Relaxed crystal structures

Ti(N3)Cl3 (P-1), relaxed in r2SCAN+D4:
{"group": "P-1", "cell": {"a": 5.793, "b": 6.697, "c": 7.564, "alpha": 87.59, "beta": 82.74, "gamma": 78.84}, "sites": [["Ti", "2i", 0.2187, 0.4307, 0.1346], ["N", "2i", 0.1098, 0.387, 0.8802], ["N", "2i", 0.2114, 0.2553, 0.774], ["N", "2i", 0.3067, 0.1353, 0.6767], ["Cl", "2i", 0.1199, 0.1502, 0.2525], ["Cl", "2i", 0.2621, 0.5796, 0.3806], ["Cl", "2i", 0.3921, 0.7313, 0.9631]]}

Li5TiN3 (Imm2), relaxed in r2SCAN+D4:
{"group": "Imm2", "cell": {"a": 3.379, "b": 10.169, "c": 4.877}, "sites": [["Ti", "2b", 0.5, 0, 0.25], ["N", "2a", 0, 0, 0.0237], ["N", "4d", 0, 0.3487, 0.9702], ["Li", "2b", 0.5, 0, 0.7478], ["Li", "4d", 0, 0.1574, 0.7215], ["Li", "4d", 0, 0.1896, 0.2303]]}

LiTiN3 (R-3m), relaxed in r2SCAN+D4:
{"group": "R-3m", "cell": {"a": 3.013, "c": 36.598}, "sites": [["N", "3a", 0, 0, 0], ["Ti", "6c", 0, 0, 0.3694], ["N", "6c", 0, 0, 0.2716], ["Li", "6c", 0, 0, 0.1009], ["N", "6c", 0, 0, 0.4681], ["N", "3b", 0, 0, 0.5]]}

LiN3 (C2/m), relaxed in r2SCAN+D4:
{"group": "C2/m", "cell": {"a": 5.511, "b": 3.274, "c": 4.826, "beta": 104.68}, "sites": [["Li", "2a", 0, 0, 0], ["N", "2d", 0, 0.5, 0.5], ["N", "4i", 0.116, 0.5, 0.7395]]}

Li5Ti2(N3)N4 (R-3m), relaxed in r2SCAN+D4:
{"group": "R-3m", "cell": {"a": 3.107, "c": 47.359}, "sites": [["Li", "3a", 0, 0, 0], ["N", "6c", 0, 0, 0.3638], ["Ti", "6c", 0, 0, 0.2841], ["N", "6c", 0, 0, 0.0777], ["Li", "6c", 0, 0, 0.4212], ["Li", "6c", 0, 0, 0.1201], ["N", "6c", 0, 0, 0.475], ["N", "3b", 0, 0, 0.5]]}

Li2Ti3(N3)N4 (R-3m), relaxed in r2SCAN+D4:
{"group": "R-3m", "cell": {"a": 3.001, "c": 44.039}, "sites": [["Ti", "3a", 0, 0, 0], ["N", "6c", 0, 0, 0.3059], ["Ti", "6c", 0, 0, 0.3912], ["N", "6c", 0, 0, 0.0795], ["Li", "6c", 0, 0, 0.2213], ["N", "6c", 0, 0, 0.4735], ["N", "3b", 0, 0, 0.5]]}

LiTiN3 (C2/m), relaxed in r2SCAN+D4:
{"group": "C2/m", "cell": {"a": 5.22, "b": 3.012, "c": 12.337, "beta": 100.79}, "sites": [["Li", "4i", 0.134, 0, 0.3047], ["Ti", "4i", 0.3818, 0, 0.1091], ["N", "2a", 0, 0, 0], ["N", "2d", 0, 0.5, 0.5], ["N", "4i", 0.7492, 0, 0.1864], ["N", "4i", 0.5235, 0, 0.4077]]}

LiTiN3 (C2/m), relaxed in r2SCAN+D4:
{"group": "C2/m", "cell": {"a": 5.213, "b": 3.016, "c": 12.172, "beta": 95.39}, "sites": [["Li", "4i", 0.0664, 0, 0.3047], ["Ti", "4i", 0.3566, 0, 0.1091], ["N", "2a", 0, 0, 0], ["N", "2d", 0, 0.5, 0.5], ["N", "4i", 0.2927, 0, 0.8136], ["N", "4i", 0.4154, 0, 0.4077]]}

Li2AuTiN3 (C2/m), relaxed in r2SCAN+D4:
{"group": "C2/m", "cell": {"a": 5.143, "b": 2.973, "c": 20.557, "beta": 93.26}, "sites": [["N", "2a", 0, 0, 0], ["Ti", "4i", 0.6801, 0, 0.0629], ["N", "4i", 0.3592, 0, 0.1136], ["Li", "4i", 0.0385, 0, 0.1698], ["Au", "4i", 0.7315, 0, 0.2826], ["Li", "4i", 0.0882, 0, 0.3862], ["N", "4i", 0.4232, 0, 0.4453], ["N", "2d", 0, 0.5, 0.5]]}

Li3Ti4(N3)N6 (C2/m), relaxed in r2SCAN+D4:
{"group": "C2/m", "cell": {"a": 5.195, "b": 3.002, "c": 19.54, "beta": 93.29}, "sites": [["Li", "2a", 0, 0, 0], ["N", "4i", 0.3492, 0, 0.0731], ["Ti", "4i", 0.693, 0, 0.1213], ["N", "4i", 0.0409, 0, 0.1891], ["Ti", "4i", 0.3886, 0, 0.2569], ["N", "4i", 0.7325, 0, 0.3052], ["Li", "4i", 0.0825, 0, 0.3786], ["N", "4i", 0.4228, 0, 0.4427], ["N", "2d", 0, 0.5, 0.5]]}

LiTi2N3 (P-3m1), relaxed in r2SCAN+D4:
{"group": "P-3m1", "cell": {"a": 2.986, "c": 7.388}, "sites": [["Li", "1a", 0, 0, 0], ["N", "2d", "1/3", "2/3", 0.1927], ["Ti", "2d", "2/3", "1/3", 0.3208], ["N", "1b", 0, 0, 0.5]]}

LiTiN3 (C2/m), relaxed in r2SCAN:
{"group": "C2/m", "cell": {"a": 5.228, "b": 3.025, "c": 12.223, "beta": 95.44}, "sites": [["Li", "4i", 0.0672, 0, 0.3047], ["Ti", "4i", 0.3569, 0, 0.1089], ["N", "2a", 0, 0, 0], ["N", "2d", 0, 0.5, 0.5], ["N", "4i", 0.2923, 0, 0.8141], ["N", "4i", 0.4167, 0, 0.4079]]}
